Relaxed surfaces of Mg4CdS5 (R3m)

Miller indices refer to the conventional cell with roughly a = 4.0 Å, c = 49.3 Å. A slab's termination, or an adsorbate's site, needn't be the most stable one. Unless it was free, the lattice is the bulk crystal's, which may come from another functional.

A (11-20) slab (6 Cd, 24 Mg and 30 S atoms), relaxed in r2SCAN:
60
Lattice="6.9876 0 0 2.3292 16.4736 0 0 0 24.4658" pbc="T T F"
S 2.297 14.02 6.873
S 4.675 0.802 7.148
S 4.647 10.527 7.109
S 2.338 4.053 7.162
S 6.995 7.312 7.159
Cd 4.393 12.928 7.511
Mg 4.455 3.103 7.598
Mg 2.118 6.357 7.607
Mg 6.781 9.621 7.58
Mg 9.111 16.291 7.553
Cd 8.227 13.163 8.99
Mg 3.541 0.022 9.135
Mg 3.551 9.806 9.147
S 1.211 0.806 9.24
Mg 1.212 3.263 9.153
Mg 5.879 6.542 9.164
S 8.222 10.621 9.233
S 5.868 14.053 9.181
S 5.885 4.091 9.271
S 3.559 7.354 9.266
S 2.365 14.049 11.132
S 4.693 0.814 11.198
S 2.376 4.081 11.197
S 7.052 7.359 11.198
S 4.727 10.591 11.191
Mg 0.038 0.021 11.266
Mg 4.702 3.272 11.277
Mg 2.387 6.541 11.28
Mg 7.063 9.822 11.264
Cd 4.731 13.139 11.274
Mg 3.532 0.021 13.2
Mg 1.209 3.272 13.189
Mg 5.881 6.541 13.186
Mg 3.569 9.822 13.201
Cd 8.225 13.139 13.192
S 1.199 0.814 13.268
S 5.869 4.081 13.268
S 3.558 7.359 13.268
S 8.221 10.591 13.275
S 5.858 14.049 13.334
S 4.705 0.806 15.226
S 2.391 4.091 15.195
S 7.052 7.354 15.2
S 4.728 10.621 15.233
Mg 0.048 0.022 15.331
Mg 4.706 3.263 15.313
Mg 2.385 6.542 15.302
Mg 7.045 9.806 15.319
S 2.374 14.053 15.284
Cd 4.734 13.163 15.476
Mg 0.961 3.103 16.868
Mg 5.612 6.357 16.859
Mg 3.287 9.621 16.885
Mg 5.618 16.291 16.913
Cd 7.886 12.928 16.955
S 1.182 0.802 17.318
S 5.832 4.053 17.304
S 3.501 7.312 17.307
S 8.141 10.527 17.357
S 5.791 14.02 17.593

A (0 1 -1 20) slab (6 Cd, 24 Mg and 30 S atoms), relaxed in r2SCAN with the first 20 atoms held:
60
Lattice="4.0343 0 0 0 28.5289 0 0 0 24.6318" pbc="T T F"
S 0 9.892 11.225
Mg 2.017 2.808 11.294
S 0 4.221 11.274
Mg 2.017 8.49 11.26
Cd 2.017 14.211 11.281
S 0 21.388 11.345
Mg 2.017 25.656 11.329
S 0 27.069 11.31
S 0 15.714 11.389
Mg 2.017 19.979 11.369
S 2.017 7.039 13.242
S 2.017 1.368 13.292
Mg 0 5.637 13.277
Cd 0 11.358 13.299
Mg 0 22.804 13.346
S 2.017 24.216 13.327
Mg 0 28.484 13.311
S 2.017 12.861 13.407
Mg 0 17.126 13.386
S 2.017 18.535 13.362
S 0 15.621 7.131
S 0 21.702 7.15
S 0 4.248 7.222
S 0 9.924 7.188
S 0 27.097 7.252
Mg 2.017 3.095 7.645
Mg 2.017 8.771 7.61
Mg 2.017 14.493 7.614
Cd 2.017 20.428 7.675
Mg 2.017 25.943 7.664
Mg 0 5.619 9.219
Mg 0 11.301 9.18
S 2.017 12.704 9.227
Cd 0 17.055 9.191
S 2.017 1.351 9.311
S 2.017 7.031 9.279
S 2.017 18.592 9.343
Mg 0 22.834 9.307
Mg 0 28.468 9.251
S 2.017 24.223 9.358
S 0 4.146 15.226
Mg 2.017 2.748 15.35
S 0 21.364 15.337
S 0 27.042 15.302
S 0 9.926 15.411
Mg 2.017 14.277 15.446
S 0 15.686 15.375
Mg 2.017 19.954 15.407
Mg 2.017 25.632 15.371
Cd 2.017 8.391 15.45
Mg 0 0.26 16.965
Cd 0 5.879 17.007
Mg 0 11.735 16.994
Mg 0 17.45 17.02
Mg 0 23.129 16.983
S 2.017 1.416 17.369
S 2.017 12.888 17.422
S 2.017 18.608 17.423
S 2.017 24.286 17.387
S 2.017 7.113 17.635

A (11-23) slab (6 Cd, 24 Mg and 30 S atoms), relaxed in r2SCAN with the first 23 atoms held:
60
Lattice="6.9876 0 0 -1.1646 16.5966 0 0 0 26.0844" pbc="T T F"
Mg 3.494 8.948 10.791
S 1.165 9.723 10.886
Cd 1.165 12.244 11.194
S 5.823 13.193 11.311
Mg 5.823 15.621 11.608
S 3.494 16.409 11.704
Mg 4.658 2.246 12.002
S 2.329 3.04 12.1
Mg 2.329 5.473 12.398
S 0 6.268 12.495
Mg 0 8.702 12.793
S 4.658 9.478 12.888
Cd 4.658 11.999 13.197
S 2.329 12.948 13.313
Mg 2.329 15.376 13.61
S 0 16.164 13.707
Mg 1.165 2.001 14.005
S 5.823 2.795 14.102
Mg 5.823 5.228 14.4
S 3.494 6.022 14.497
Mg 3.494 8.457 14.795
S 1.165 9.232 14.89
Cd 1.165 11.754 15.199
S 5.624 13.661 6.968
S 4.456 0.269 7.615
Cd 0.796 13.524 7.806
Mg 5.375 15.869 7.928
S 2.244 3.474 8.042
Mg 4.372 2.532 8.334
S -0.078 6.66 8.434
Mg 2.053 5.712 8.765
S 4.582 9.889 8.799
Cd 4.846 12.303 9.111
Mg -0.306 8.872 9.172
S 2.531 13.475 9.364
Mg 2.34 15.94 9.639
S -0.043 16.573 9.625
Mg 1.179 2.469 9.978
S 5.837 3.244 10.092
Mg 5.836 5.692 10.394
S 3.512 6.509 10.494
S 5.785 12.676 15.34
Mg 5.825 15.106 15.681
S 3.516 15.949 15.657
S 2.355 2.591 16.046
Mg 4.674 1.789 16.081
S 0.023 5.844 16.422
Mg 2.333 5.031 16.481
S 4.661 8.958 16.878
Cd 4.266 11.381 16.919
Mg 0.074 8.305 16.988
Mg 2.082 14.768 17.211
S 2.159 12.432 17.448
Mg 0.929 1.437 17.616
S -0.028 15.689 17.717
Mg 5.617 4.701 18.02
S 5.806 2.333 18.129
S 3.475 5.508 18.529
Mg 3.11 7.87 18.508
S 1.107 8.853 18.968
